Relaxed surfaces of FeSe2 (Pbca)

Miller indices refer to the conventional cell with roughly a = 5.7 Å, b = 5.8 Å, c = 11.5 Å. A slab's termination, or an adsorbate's site, needn't be the most stable one. Unless it was free, the lattice is the bulk crystal's, which may come from another functional.

A (110) slab (24 Fe and 48 Se atoms), relaxed in r2SCAN+rVV10:
72
Lattice="8.1881 0 0 0 11.4969 0 0 0 25.8356" pbc="T T F"
Se 0.364 10.274 6.99
Se 3.765 6.05 7.09
Se 2.418 9.129 7.183
Se 7.19 2.355 7.489
Se 0.862 5.124 7.563
Se 5.586 9.467 8.012
Se 3.97 0.737 8.45
Fe 2.143 7.034 8.377
Se 1.975 2.189 8.456
Fe 7.082 4.321 8.648
Fe 2.859 4.388 8.561
Fe 4.691 7.456 8.564
Fe 7.612 10.034 9.126
Se 6.493 6.424 9.22
Fe 3.528 9.957 9.161
Se 0.297 7.927 9.251
Se 7.024 0.844 9.443
Se 4.959 3.636 9.497
Se 1.459 10.753 10.045
Se 3.444 7.912 10.3
Fe 0.883 1.495 10.518
Fe 4.946 1.473 10.512
Se 8.063 3.664 10.591
Se 1.982 5.005 10.603
Se 4.514 10.762 11.141
Fe 1.451 7.22 11.194
Fe 5.549 7.246 11.204
Se 6.573 9.45 11.177
Se 2.947 2.12 11.569
Se 4.983 4.977 11.65
Se 7.594 6.537 12.176
Se 1.472 9.444 12.194
Se 8.125 0.789 12.579
Se 6.03 2.122 12.562
Fe 2.941 4.3 12.603
Fe 7.024 4.308 12.594
Fe 7.648 10.049 13.233
Fe 3.565 10.057 13.241
Se 2.465 6.538 13.257
Se 4.559 7.87 13.273
Se 0.929 3.695 13.642
Se 2.995 0.789 13.659
Se 5.607 10.725 14.186
Se 7.642 7.869 14.266
Fe 0.95 1.472 14.642
Fe 5.04 1.498 14.632
Se 4.016 3.702 14.659
Se 6.076 5.014 14.694
Se 2.527 9.412 15.244
Se 0.419 10.754 15.233
Fe 1.518 7.243 15.318
Fe 5.643 7.221 15.324
Se 7.146 2.163 15.536
Se 0.942 5.004 15.79
Se 5.63 9.385 16.339
Se 3.565 6.592 16.393
Se 4.096 0.676 16.616
Se 2.104 2.179 16.585
Fe 7.061 4.208 16.675
Fe 2.977 4.286 16.709
Fe 3.507 10.069 17.187
Fe 5.898 1.707 17.272
Fe 7.73 10.136 17.275
Se 6.619 6.486 17.386
Se 0.426 7.938 17.38
Fe 0.258 1.286 17.458
Se 5.003 3.718 17.823
Se 3.4 8.103 18.346
Se 1.539 10.872 18.272
Se 6.824 0.301 18.746
Se 8.171 3.38 18.653
Se 2.037 4.525 18.845

A (104) slab (32 Fe and 64 Se atoms), relaxed in r2SCAN+rVV10:
96
Lattice="5.8352 0 0 0 25.6926 0 0 0 24.3677" pbc="T T F"
Se 2.436 0.193 7.866
Se 0.482 13.039 7.866
Se 4.3 6.639 7.976
Se 4.886 9.933 7.979
Se 4.453 19.485 7.976
Se 3.867 22.78 7.979
Se 3.029 3.533 8.115
Se 5.724 16.379 8.115
Se 0.127 2.455 8.263
Se 2.79 15.301 8.263
Fe 5.066 4.628 8.509
Fe 1.092 10.9 8.473
Fe 3.687 17.475 8.509
Fe 1.825 23.746 8.473
Se 1.464 5.443 8.574
Se 1.899 8.709 8.604
Se 3.298 11.779 8.618
Se 1.454 18.289 8.574
Se 1.019 21.555 8.604
Se 5.454 24.626 8.618
Fe 4.385 0.886 8.684
Fe 4.368 13.732 8.684
Fe 4.063 8.288 9.542
Fe 4.69 21.134 9.542
Fe 2.092 1.904 9.575
Fe 0.825 14.75 9.575
Se 0.466 7.984 10.461
Se 2.452 20.83 10.461
Se 0.376 11.248 10.583
Se 2.542 24.094 10.583
Se 4.036 1.547 10.719
Se 4.93 4.809 10.697
Se 4.717 14.393 10.719
Se 3.823 17.655 10.697
Fe 3.987 12.2 10.841
Fe 4.765 25.046 10.841
Fe 1.187 5.772 10.926
Fe 1.731 18.618 10.926
Se 1.089 0.363 11.13
Se 1.829 13.209 11.13
Se 3.392 6.71 11.173
Se 3.341 9.943 11.225
Se 5.361 19.556 11.173
Se 5.412 22.789 11.225
Se 1.943 3.596 11.279
Se 0.974 16.442 11.279
Fe 1.131 9.611 12.098
Fe 1.787 22.458 12.098
Fe 4.048 3.25 12.269
Fe 4.705 16.097 12.269
Se 0.423 2.919 13.142
Se 4.861 9.266 13.088
Se 2.494 15.765 13.142
Se 3.892 22.112 13.088
Se 0.475 6.152 13.194
Se 4.006 12.499 13.238
Se 2.443 18.998 13.194
Se 4.747 25.345 13.238
Fe 4.104 7.09 13.442
Fe 4.648 19.936 13.442
Fe 1.07 0.661 13.526
Fe 1.848 13.508 13.526
Se 1.119 11.315 13.649
Se 1.799 24.161 13.649
Se 2.012 8.053 13.671
Se 0.905 20.899 13.671
Se 3.294 1.613 13.785
Se 5.459 14.46 13.785
Se 3.384 4.878 13.906
Se 5.369 17.724 13.906
Fe 1.145 4.574 14.825
Fe 5.01 10.958 14.792
Fe 1.772 17.42 14.825
Fe 3.743 23.804 14.792
Se 0.381 1.082 15.75
Fe 1.468 11.976 15.683
Se 2.537 13.928 15.75
Fe 1.45 24.822 15.683
Se 4.816 4.153 15.764
Se 4.381 7.419 15.794
Se 3.937 16.999 15.764
Se 4.372 20.265 15.794
Fe 4.01 1.962 15.895
Fe 2.149 8.233 15.859
Fe 4.743 14.808 15.895
Fe 0.769 21.079 15.859
Se 3.045 10.407 16.105
Se 5.708 23.253 16.105
Se 0.112 9.328 16.253
Se 2.806 22.175 16.253
Se 1.968 2.928 16.388
Se 1.382 6.223 16.392
Se 0.95 15.775 16.388
Se 1.535 19.069 16.392
Se 5.353 12.669 16.502
Se 3.399 25.515 16.502

A (001) slab (8 Fe and 16 Se atoms), relaxed in r2SCAN+rVV10:
24
Lattice="5.7442 0 0 0 5.8352 0 0 0 24.0925" pbc="T T F"
Se 0.761 2.733 7.152
Se 2.111 5.651 7.152
Fe 2.803 1.872 7.866
Fe 0.07 4.789 7.866
Se 4.981 1.119 8.31
Se 3.635 4.036 8.31
Se 2.109 1.8 9.98
Se 0.763 4.718 9.98
Fe 0.002 0.963 10.632
Fe 2.87 3.881 10.632
Se 3.592 0.266 11.267
Se 5.024 3.184 11.267
Se 0.72 0.266 12.825
Se 2.152 3.184 12.825
Fe 2.874 0.963 13.461
Fe 5.742 3.881 13.461
Se 4.981 1.8 14.113
Se 3.635 4.718 14.113
Se 2.109 1.119 15.782
Se 0.763 4.036 15.782
Fe 5.675 1.872 16.227
Fe 2.942 4.789 16.227
Se 3.633 2.733 16.94
Se 4.983 5.651 16.94

A (114) slab (40 Fe and 80 Se atoms), relaxed in r2SCAN+rVV10:
120
Lattice="8.1881 0 0 -0.2575 20.0074 0 0 0 25.6363" pbc="T T F"
Se 2.264 0.371 7.09
Se 0.254 18.49 7.059
Se 5.651 2.537 7.642
Se 7.368 15.331 7.638
Se 3.364 17.506 7.559
Se 5.545 0.133 7.719
Se 5.431 12.435 7.701
Fe 1.269 16.465 7.863
Se 0.278 1.692 8.049
Se 8.106 5.138 8.028
Se 4.24 9.531 7.956
Fe 5.364 16.433 7.973
Se 2.244 14.341 8.203
Se 0.434 11.468 8.266
Se 2.823 3.929 8.437
Se 2.895 6.521 8.414
Se 7.081 8.396 8.538
Fe 6.496 10.671 8.631
Fe 2.41 10.509 8.827
Fe 4.973 7.502 8.911
Fe 3.252 19.606 8.852
Fe 7.322 19.604 8.876
Se 5.944 5.446 9.144
Fe 0.764 7.167 9.118
Se 4.294 15.054 9.402
Fe 0.792 3.529 9.617
Fe 4.851 3.465 9.615
Se 6.363 17.61 9.589
Se 7.445 14.22 9.907
Fe 1.315 12.928 9.993
Fe 5.441 12.935 10.005
Se 1.189 19.252 10.011
Se 1.266 16.781 10.115
Se 3.368 11.907 10.175
Se 3.919 1.4 10.27
Se 1.738 8.939 10.268
Se 4.234 18.382 10.611
Se 6.97 2.996 10.769
Se 0.739 5.641 10.834
Fe 6.827 6.825 10.833
Fe 2.845 6.881 10.814
Se 6.338 10.964 10.789
Se 6.983 0.538 10.925
Se 4.811 8.017 11.034
Fe 3.32 16.276 11.235
Fe 7.425 16.278 11.227
Se 1.836 2.199 11.332
Se 3.848 4.751 11.411
Se 0.311 11.715 11.783
Se 2.31 14.255 11.866
Fe 4.909 0.177 12.048
Fe 0.824 0.174 12.068
Se 5.359 15.907 12.325
Se 7.48 8.495 12.375
Fe 1.339 9.665 12.494
Fe 5.449 9.671 12.514
Se 3.368 10.876 12.465
Se 5.427 13.432 12.451
Se 5.994 5.501 12.593
Se 7.848 18.091 12.7
Se 0.211 15.035 12.937
Se 2.323 7.618 13.044
Fe 2.868 3.448 13.122
Fe 6.978 3.454 13.143
Se 4.949 2.243 13.172
Se 2.633 19.694 13.185
Se 0.837 4.624 13.262
Se 2.701 17.219 13.312
Fe 3.408 12.942 13.589
Fe 7.493 12.945 13.568
Se 5.749 18.871 13.771
Se 8.006 1.404 13.854
Se 4.469 8.368 14.225
Se 6.481 10.92 14.305
Fe 0.634 16.849 14.41
Fe 4.74 16.85 14.401
Se 3.506 5.102 14.602
Se 1.334 12.581 14.711
Se 1.979 2.155 14.847
Fe 5.472 6.238 14.822
Fe 1.49 6.294 14.803
Se 7.578 7.478 14.802
Se 1.347 10.123 14.867
Se 3.826 14.744 15.025
Se 6.579 4.18 15.369
Se 4.398 11.719 15.366
Se 4.949 1.212 15.461
Se 6.794 16.346 15.521
Fe 2.875 0.184 15.632
Fe 7.002 0.191 15.644
Se 6.87 13.874 15.626
Se 0.614 18.907 15.729
Fe 7.525 9.59 16.019
Fe 3.466 9.654 16.022
Se 1.697 15.516 16.047
Se 3.765 18.072 16.234
Fe 7.553 5.952 16.518
Se 2.373 7.673 16.492
Fe 3.344 5.617 16.725
Fe 5.907 2.61 16.81
Fe 0.737 13.522 16.761
Fe 4.807 13.521 16.785
Fe 1.821 2.448 17.005
Se 1.236 4.723 17.098
Se 5.422 6.598 17.222
Se 5.494 9.19 17.199
Se 7.883 1.651 17.371
Se 5.815 18.786 17.433
Se 0.211 7.981 17.609
Se 8.039 11.427 17.588
Se 4.077 3.588 17.68
Fe 2.695 16.694 17.664
Fe 6.79 16.662 17.773
Se 2.886 0.684 17.936
Se 2.771 12.986 17.917
Se 2.666 10.582 17.995
Se 0.692 17.795 17.998
Se 4.695 15.62 18.077
Se 6.053 12.748 18.546
Se 7.806 14.637 18.577

A (113) slab (32 Fe and 64 Se atoms), relaxed in r2SCAN+rVV10:
96
Lattice="8.1881 0 0 3.901 16.8224 0 0 0 25.2061" pbc="T T F"
Se 2.545 1.523 7.075
Se 8.322 14.27 7.359
Se 4.297 15.987 7.51
Se 6.625 5.66 7.909
Se 4.37 2.809 8.004
Se 9.668 7.066 7.987
Fe 10.515 14.956 8.022
Se 4.009 9.698 8.068
Fe 6.438 15.309 8.085
Se 7.013 11.193 8.229
Se 3.099 12.902 8.174
Se 1.438 4.684 8.388
Fe 9.114 12.353 8.54
Se 4.353 6.302 8.596
Se 6.867 8.498 8.603
Se 7.502 2.128 8.652
Fe 4.894 11.828 8.896
Fe 1.361 0.824 9.017
Se 9.987 10.208 9.057
Fe 5.516 1.021 9.171
Se 7.383 16.773 9.358
Fe 3.432 4.332 9.628
Fe 7.53 4.366 9.56
Se 5.817 13.819 9.722
Fe 8.915 8.268 9.816
Fe 4.825 8.352 9.871
Se 10.316 15.89 9.994
Se 2.391 2.449 10.586
Fe 6.898 11.84 10.583
Fe 10.878 11.779 10.577
Se 8.859 12.979 10.638
Se 5.477 4.148 10.761
Se 8.009 6.31 10.8
Se 4.802 10.595 10.792
Se 4.289 16.722 10.917
Se 2.825 7.992 11.056
Se 5.542 1.741 11.36
Se 7.894 9.81 11.43
Se 8.507 3.345 11.518
Se 2.855 5.55 11.536
Se 5.895 7.262 11.711
Se 7.38 15.999 11.694
Se 3.317 13.642 11.883
Fe 5.352 14.804 11.865
Fe 9.466 14.809 11.904
Fe 3.502 1.414 12.52
Fe 7.59 1.385 12.514
Se 10.028 10.709 12.52
Fe 8.973 5.335 12.686
Fe 4.885 5.365 12.692
Se 6.348 12.863 12.687
Fe 2.836 8.767 13.341
Fe 6.91 8.762 13.302
Se 4.871 9.93 13.323
Se 8.996 7.572 13.512
Se 10.481 16.31 13.495
Se 1.433 1.199 13.67
Se 3.968 3.404 13.688
Se 6.934 5.009 13.846
Se 8.482 13.762 13.776
Se 5.363 15.58 14.15
Se 3.9 6.85 14.289
Se 4.466 0.44 14.406
Se 6.998 2.601 14.445
Se 3.386 12.977 14.414
Se 1.897 4.3 14.62
Se 7.517 10.593 14.568
Fe 9.479 11.732 14.623
Fe 5.499 11.793 14.629
Se 6.06 7.682 15.212
Fe 11.552 15.22 15.336
Fe 7.461 15.304 15.39
Se 2.371 9.753 15.484
Fe 0.855 2.418 15.578
Fe 4.945 2.383 15.646
Se 8.993 6.799 15.848
Fe 6.96 5.729 16.035
Se 6.389 13.363 16.149
Fe 2.926 5.926 16.189
Fe 3.294 11.744 16.31
Se 8.123 0.448 16.61
Se 4.973 4.621 16.554
Se 9.509 15.073 16.603
Fe 7.263 11.219 16.666
Se 2.849 2.065 16.819
Se 5.089 10.67 17.032
Se 9.364 12.379 16.977
Fe 9.938 8.263 17.122
Se 4.18 13.874 17.138
Se 8.106 3.94 17.202
Fe 5.861 8.616 17.184
Se 6.708 16.506 17.219
Se 5.85 1.089 17.297
Se 3.891 7.585 17.696
Se 8.055 9.302 17.847
Se 1.743 5.226 18.131

A (312) slab (48 Fe and 96 Se atoms), relaxed in r2SCAN+rVV10:
144
Lattice="14.1147 0 0 4.5399 15.7406 0 0 0 24.3914" pbc="T T F"
Se 13.134 5.605 6.852
Se 8.875 10.989 7.006
Se 9.444 1.093 7.07
Se 12.355 2.256 7.131
Se 12.608 13.651 7.201
Fe 7.486 0.146 7.355
Se 5.177 0.156 7.367
Fe 10.814 12.184 7.411
Se 15.921 14.274 7.392
Se 4.694 7.281 7.571
Se 14.426 10.963 7.742
Se 3.964 13.398 7.935
Se 16.807 10.349 8.216
Se 8.801 8.845 8.305
Se 14.339 2.915 8.375
Se 6.009 10.731 8.362
Fe 14.642 5.358 8.459
Fe 11.234 0.719 8.551
Fe 12.343 4.322 8.587
Se 14.955 7.649 8.596
Se 1.981 0.293 8.729
Se 10.619 5.997 8.718
Fe 3.054 8.227 8.748
Fe 6.511 8.446 8.662
Fe 7.727 12.302 8.687
Se 9.671 13.565 8.709
Se 7.2 6.159 8.762
Se 5.699 3.127 8.927
Fe 13.313 9.319 8.912
Fe 14.326 13.145 8.851
Fe 4.02 1.373 8.996
Fe 5.031 5.355 9.019
Se 11.463 10.78 9.047
Se 2.727 5.007 9.124
Se 8.846 3.493 9.218
Se 7.478 0.273 9.573
Se 11.089 2.718 9.771
Se 13.031 0.087 10.025
Se 11.743 7.868 10.018
Se 6.498 13.883 10.006
Se 14.317 15.214 9.954
Fe 4.119 13.486 10.244
Fe 0.718 1.62 10.286
Fe 8.914 5.571 10.331
Fe 9.993 9.474 10.296
Se 16.062 12.563 10.321
Se 2.79 2.773 10.374
Se 12.546 12.594 10.418
Se 13.485 5.228 10.455
Se 4.777 11.231 10.494
Se 8.325 11.176 10.536
Fe 7.36 2.444 10.641
Fe 15.67 6.46 10.6
Fe 16.703 10.273 10.588
Fe 10.826 14.274 10.655
Se 4.538 0.101 10.807
Se 3.27 8.026 10.921
Se 6.498 8.524 10.943
Se 14.327 9.931 10.853
Se 5.093 5.299 11.292
Se 8.818 7.698 11.401
Se 13.66 3.107 11.778
Se 7.386 4.5 11.755
Se 10.604 5.057 11.882
Se 9.365 12.951 11.93
Fe 12.406 6.656 12.023
Fe 6.505 10.624 12.026
Fe 7.606 14.516 12.047
Se 9.109 1.829 12.132
Fe 11.282 2.755 12.082
Se 14.446 7.814 12.119
Se 1.351 0.427 12.23
Se 5.588 1.898 12.161
Se 11.944 0.496 12.26
Fe 3.872 3.55 12.344
Se 11.147 10.252 12.273
Fe 14.311 15.311 12.309
Fe 4.974 7.442 12.366
Fe 13.187 11.41 12.368
Se 2.113 5.114 12.461
Se 14.989 13.009 12.509
Se 4.093 13.566 12.636
Se 11.933 14.959 12.613
Se 16.774 10.368 12.99
Se 6.386 12.767 13.099
Se 4.98 9.542 13.449
Se 11.266 8.135 13.539
Se 8.208 10.04 13.47
Se 2.4 2.224 13.584
Fe 14.767 3.792 13.737
Fe 18.233 15.622 13.75
Fe 8.89 7.793 13.804
Fe 9.923 11.606 13.791
Se 6.702 6.835 13.898
Se 3.153 6.89 13.855
Se 12.108 12.837 13.936
Se 13.047 5.472 13.974
Se 8.689 15.293 14.018
Fe 6.221 0.706 14.106
Fe 7.36 4.58 14.148
Se 9.531 5.503 14.07
Fe 15.6 8.592 14.096
Fe 16.679 12.495 14.061
Se 8.022 2.238 14.367
Se 11.276 2.852 14.438
Se 4.98 4.182 14.385
Se 13.85 10.198 14.373
Se 14.504 15.347 14.62
Se 13.575 2.052 14.818
Se 16.747 14.573 15.173
Se 14.13 7.286 15.345
Se 8.751 13.059 15.267
Fe 2.918 0.952 15.396
Fe 6.448 12.711 15.372
Fe 11.267 4.921 15.54
Fe 12.28 8.746 15.48
Se 5.78 14.939 15.464
Fe 8.424 9.839 15.643
Se 4.278 11.907 15.629
Se 4.957 2.032 15.662
Se 1.807 4.501 15.683
Fe 3.752 5.764 15.704
Fe 4.967 9.62 15.73
Se 14.974 12.069 15.673
Fe 9.819 1.606 15.841
Se 10.638 10.417 15.795
Fe 13.25 13.743 15.804
Fe 10.951 12.708 15.932
Se 5.469 7.335 16.03
Se 11.254 15.151 16.016
Se 2.677 9.221 16.086
Se 8.786 7.717 16.176
Se 7.514 4.668 16.456
Se 11.167 7.103 16.649
Se 6.784 10.785 16.821
Se 1.761 2.17 17.024
Fe 13.567 2.179 17.036
Se 9.672 3.792 16.999
Fe 14.778 5.882 16.98
Se 12.984 4.415 17.19
Se 8.698 0.069 17.26
Se 11.609 1.232 17.321
Se 2.603 7.077 17.385
Se 12.459 12.461 17.539

A (010) slab (16 Fe and 32 Se atoms), relaxed in r2SCAN+rVV10:
48
Lattice="5.7442 0 0 0 11.4969 0 0 0 25.215" pbc="T T F"
Se 0.734 7.956 7.122
Se 3.606 9.29 7.122
Se 4.943 0.753 7.863
Se 2.071 4.996 7.863
Fe 2.791 7.214 7.921
Fe 5.663 10.031 7.921
Se 4.973 6.509 8.484
Se 2.101 10.736 8.484
Fe 2.932 1.418 8.801
Fe 0.06 4.33 8.801
Se 0.73 2.106 9.332
Se 3.602 3.642 9.332
Se 2.158 7.853 10.003
Se 5.031 9.392 10.003
Fe 0.004 7.193 10.685
Fe 2.876 10.052 10.685
Se 3.637 0.755 10.823
Se 0.765 4.994 10.823
Se 3.623 6.513 11.491
Se 0.751 10.732 11.491
Fe 5.743 1.465 11.607
Fe 2.871 4.283 11.607
Se 2.159 2.102 12.314
Se 5.031 3.647 12.314
Se 0.713 7.85 12.901
Se 3.585 9.395 12.901
Fe 2.873 7.214 13.608
Fe 0.001 10.032 13.608
Se 4.993 0.765 13.724
Se 2.121 4.984 13.724
Se 4.979 6.503 14.392
Se 2.107 10.742 14.392
Fe 2.868 1.445 14.53
Fe 5.74 4.304 14.53
Se 0.714 2.105 15.212
Se 3.586 3.644 15.212
Se 2.142 7.855 15.883
Se 5.014 9.39 15.883
Fe 5.684 7.166 16.414
Fe 2.812 10.079 16.414
Se 3.644 0.761 16.731
Se 0.772 4.988 16.731
Fe 0.081 1.466 17.294
Fe 2.953 4.283 17.294
Se 3.674 6.501 17.352
Se 0.801 10.744 17.352
Se 2.138 2.207 18.093
Se 5.01 3.541 18.093

A (100) slab (16 Fe and 32 Se atoms), relaxed in r2SCAN+rVV10:
48
Lattice="5.8352 0 0 0 11.4969 0 0 0 24.2478" pbc="T T F"
Se 1.817 0.67 7.049
Se 1.1 6.419 7.049
Se 3.15 3.596 7.111
Se 5.603 9.345 7.111
Fe 3.841 1.527 7.917
Fe 1.029 4.293 7.941
Fe 4.912 7.275 7.917
Fe 1.889 10.041 7.941
Se 0.262 2.104 8.445
Se 2.655 7.852 8.445
Se 4.687 4.997 8.512
Se 4.066 10.746 8.512
Se 3.195 2.111 9.991
Se 1.794 4.999 9.953
Se 5.557 7.859 9.991
Se 1.124 10.748 9.953
Fe 0.995 1.474 10.67
Fe 3.904 4.286 10.689
Fe 1.923 7.222 10.67
Fe 4.849 10.034 10.689
Se 4.711 0.777 11.439
Se 0.278 3.656 11.395
Se 4.042 6.525 11.439
Se 2.64 9.404 11.395
Se 1.793 0.777 12.808
Se 1.124 6.525 12.808
Se 3.196 3.656 12.852
Se 5.557 9.404 12.852
Fe 3.913 1.474 13.578
Fe 0.986 4.286 13.559
Fe 4.84 7.222 13.578
Fe 1.932 10.034 13.559
Se 0.278 2.111 14.257
Se 4.711 4.999 14.295
Se 2.64 7.859 14.257
Se 4.041 10.748 14.295
Se 1.769 4.997 15.736
Se 1.148 10.746 15.736
Se 3.18 2.104 15.803
Se 5.573 7.852 15.803
Fe 0.923 1.527 16.331
Fe 3.946 4.293 16.307
Fe 1.995 7.275 16.331
Fe 4.807 10.041 16.307
Se 0.232 3.596 17.137
Se 2.686 9.345 17.137
Se 4.735 0.67 17.198
Se 4.018 6.419 17.198

A (211) slab (40 Fe and 80 Se atoms), relaxed in r2SCAN+rVV10 with the first 41 atoms held:
120
Lattice="12.893 0 0 5.2819 11.8868 0 0 0 26.5334" pbc="T T F"
Se 9.833 1.907 10.989
Se 6.627 1.958 10.999
Se 11.153 4.885 10.999
Se 7.587 7.98 10.956
Fe 6.006 6.241 11.063
Se 3.117 1.443 11.245
Se 4.437 4.42 11.256
Fe 14.679 11.47 11.46
Fe 15.068 5.08 11.707
Se 13.021 6.234 11.92
Se 14.342 9.179 11.871
Fe 10.848 10.307 12.099
Fe 7.327 9.908 12.322
Se 12.765 2.094 12.501
Se 16.726 11.036 12.55
Fe 10.718 3.248 12.715
Fe 16.389 8.744 12.961
Se 8.456 3.907 13.165
Se 9.776 6.885 13.176
Fe 6.887 2.087 13.359
Se 1.74 3.442 13.422
Se 3.06 6.42 13.433
Se 6.266 6.369 13.422
Se 5.306 0.348 13.465
Se 8.512 0.33 13.514
Se 4.946 3.424 13.471
Se 12.474 9.239 13.503
Se 9.268 9.29 13.514
Fe 3.365 1.685 13.577
Se 5.758 8.774 13.76
Se 7.078 11.751 13.77
Fe 12.038 6.915 13.975
Fe 12.427 0.524 14.221
Se 10.38 1.678 14.434
Se 11.701 4.623 14.386
Fe 8.207 5.751 14.613
Fe 4.686 5.352 14.837
Se 15.406 9.425 15.016
Se 14.085 6.48 15.065
Fe 13.359 10.579 15.229
Fe 13.748 4.189 15.476
Se 4.574 8.019 7.253
Se 10.374 9.849 7.253
Se 5.094 11.29 7.393
Fe 7.008 7.283 7.528
Fe 10.68 0.37 7.982
Se 8.392 0.984 8.008
Se 9.816 4.159 8.111
Fe 3.67 6.02 8.084
Se 6.356 3.542 8.298
Se 3.131 3.786 8.327
Se 13.492 9.319 8.301
Se 1.754 0.614 8.37
Se 4.932 0.702 8.41
Se 12.617 6.266 8.415
Se 9.255 6.682 8.373
Fe 12.044 11.141 8.436
Fe 11.312 8.183 8.481
Fe 8.691 10.857 8.627
Se 5.805 5.922 8.83
Se 7.107 9.119 8.777
Fe 11.923 4.183 9.019
Fe 4.837 9.657 9.17
Se 11.72 1.826 9.357
Se 15.647 10.678 9.464
Fe 8.214 2.985 9.558
Fe 4.709 2.603 9.771
Se 14.101 3.692 9.951
Se 15.44 6.671 9.96
Fe 13.307 7.756 10.151
Fe 0.866 1.396 10.434
Se 11.062 8.408 10.685
Se 12.419 11.44 10.669
Se 7.956 4.891 10.939
Fe 9.523 6.657 10.851
Se 4.398 8.021 10.892
Se 8.911 10.927 10.91
Se 5.684 10.99 10.919
Se 7.132 2.315 15.706
Se 11.089 11.244 15.681
Se 13.317 1.868 15.946
Fe 9.523 9.415 15.88
Se 17.266 10.808 15.885
Se 3.613 1.779 15.954
Se 6.622 4.724 15.996
Se 9.849 4.685 16.022
Se 11.151 7.657 16.032
Se 7.57 10.742 16.017
Se 7.938 7.672 16.055
Fe 5.968 9.017 16.105
Se 3.108 4.192 16.252
Se 4.449 7.167 16.312
Fe 9.383 2.385 16.49
Fe 15.14 7.881 16.788
Se 13.064 9.009 16.925
Se 9.028 0.081 16.97
Fe 5.539 1.192 17.177
Fe 2.033 0.765 17.368
Se 11.406 1.97 17.547
Se 12.823 4.933 17.482
Fe 10.762 6.054 17.798
Fe 16.441 11.539 17.862
Fe 6.934 4.8 18.238
Se 8.475 6.551 18.227
Se 9.756 9.686 18.209
Se 5.787 9.114 18.396
Se 5.297 3.128 18.471
Fe 3.372 4.434 18.47
Se 5.043 6.091 18.542
Se 14.746 6.192 18.466
Se 16.092 9.344 18.475
Se 3.927 0.164 18.625
Se 8.552 3.138 18.614
Se 12.394 11.884 18.614
Fe 11.96 9.602 18.79
Se 5.687 11.546 18.792
Se 1.788 2.685 18.919
Fe 12.446 3.354 18.979
Se 11.741 7.461 19.408
Se 10.462 4.384 19.564

A (213) slab (40 Fe and 80 Se atoms), relaxed in r2SCAN+rVV10:
120
Lattice="13.0075 0 0 -2.6988 13.8543 0 0 0 24.5982" pbc="T T F"
Se 10.569 9.054 7.233
Se 9.178 12.422 7.196
Se 0.556 4.436 7.287
Se 7.071 2.262 7.386
Se 3.679 2.701 7.443
Se 3.58 5.268 7.351
Se 5.116 12.804 7.47
Se 3.177 11.312 7.552
Se -0.076 11.163 7.656
Fe 10.641 11.14 8.148
Fe 1.586 2.179 8.249
Fe 11.543 5.189 8.174
Fe 10.686 0.105 8.313
Se 9.275 4.898 8.282
Se 6.989 9.913 8.27
Se 5.788 5.023 8.378
Se 1.716 8.278 8.426
Se 5.073 8.328 8.442
Fe -0.459 9.025 8.563
Fe 1.508 12.6 8.72
Se 12.418 1.484 8.8
Se 9.008 1.637 8.773
Fe 8.943 9.058 8.838
Fe 2.077 5.878 8.997
Fe 5.563 2.68 9.06
Se 8.23 7.008 9.427
Se 2.56 0.265 9.529
Se 5.788 0.289 9.533
Se 11.571 7.054 9.455
Fe 3.345 9.807 9.457
Fe 5.521 13.43 9.662
Se 1.846 3.747 9.803
Se 11.65 3.737 9.804
Se -2.103 12.555 9.925
Fe 5.946 6.718 10.001
Se 7.675 12.629 10.01
Fe 9.439 3.409 10.234
Se 5.02 11.203 10.373
Se 1.802 11.242 10.483
Se 3.732 6.292 10.594
Fe 7.287 10.437 10.603
Se -0.183 9.75 10.726
Fe 11.981 0.251 10.786
Se 7.105 3.057 10.809
Se 0.526 6.31 10.767
Se 9.603 9.823 10.767
Se 3.879 3.001 10.898
Fe 9.861 7.451 11.097
Fe 0.28 4.03 11.457
Se 3.021 8.5 11.466
Se 6.298 8.48 11.501
Se 10.33 1.761 11.745
Fe 2.885 0.987 11.839
Se 0.588 1.691 11.84
Se 6.381 5.212 11.758
Se 9.637 5.2 11.764
Fe -1.834 11.217 11.78
Se 8.336 0.275 11.923
Se 5.118 0.287 11.95
Fe 0.745 8.153 12.21
Fe 4.166 4.788 12.388
Se -0.206 12.654 12.648
Se 9.583 12.666 12.675
Fe 6.746 1.724 12.819
Se -1.47 7.729 12.84
Se 8.282 7.741 12.834
Se 4.324 11.25 12.758
Fe 2.026 11.954 12.759
Se 7.589 11.18 12.853
Se 1.891 4.441 13.133
Se 11.621 4.461 13.097
Fe 4.631 8.911 13.141
Fe 8.058 5.49 13.502
Se 1.032 9.94 13.7
Se 8.316 3.118 13.831
Se 4.385 6.631 13.831
Se 10.814 9.884 13.789
Fe 5.938 12.69 13.812
Se 5.094 3.191 13.872
Fe 10.632 2.504 13.996
Se 1.18 6.649 14.004
Se 3.109 1.699 14.115
Se -0.109 1.738 14.225
Fe 8.479 9.532 14.364
Se 10.244 0.312 14.589
Fe -1.035 6.223 14.597
Se 7.014 0.386 14.673
Se 3.065 9.194 14.795
Se 6.269 9.204 14.794
Fe 9.699 13.366 14.936
Fe 1.567 3.134 15.141
Se 6.348 5.887 15.143
Se -0.876 12.652 15.065
Se 2.351 12.676 15.069
Se 9.689 5.933 15.172
Fe -0.651 10.261 15.538
Fe 2.834 7.062 15.601
Fe 8.976 3.882 15.76
Se 8.911 11.303 15.825
Se 5.501 11.457 15.798
Fe 3.403 0.341 15.879
Fe 5.37 3.915 16.036
Se -0.162 4.613 16.156
Se 3.195 4.663 16.172
Se -0.877 7.918 16.22
Se 10.93 3.028 16.328
Se 8.643 8.043 16.316
Fe 3.325 10.762 16.35
Fe 7.233 12.836 16.286
Fe 6.376 7.752 16.424
Fe 7.277 1.8 16.45
Se 4.988 1.777 16.942
Se 1.735 1.629 17.046
Se 12.803 0.137 17.129
Se 1.331 7.673 17.247
Se 1.232 10.24 17.155
Se 10.848 10.679 17.212
Se 4.355 8.505 17.311
Se 8.741 0.518 17.402
Se 7.35 3.887 17.365
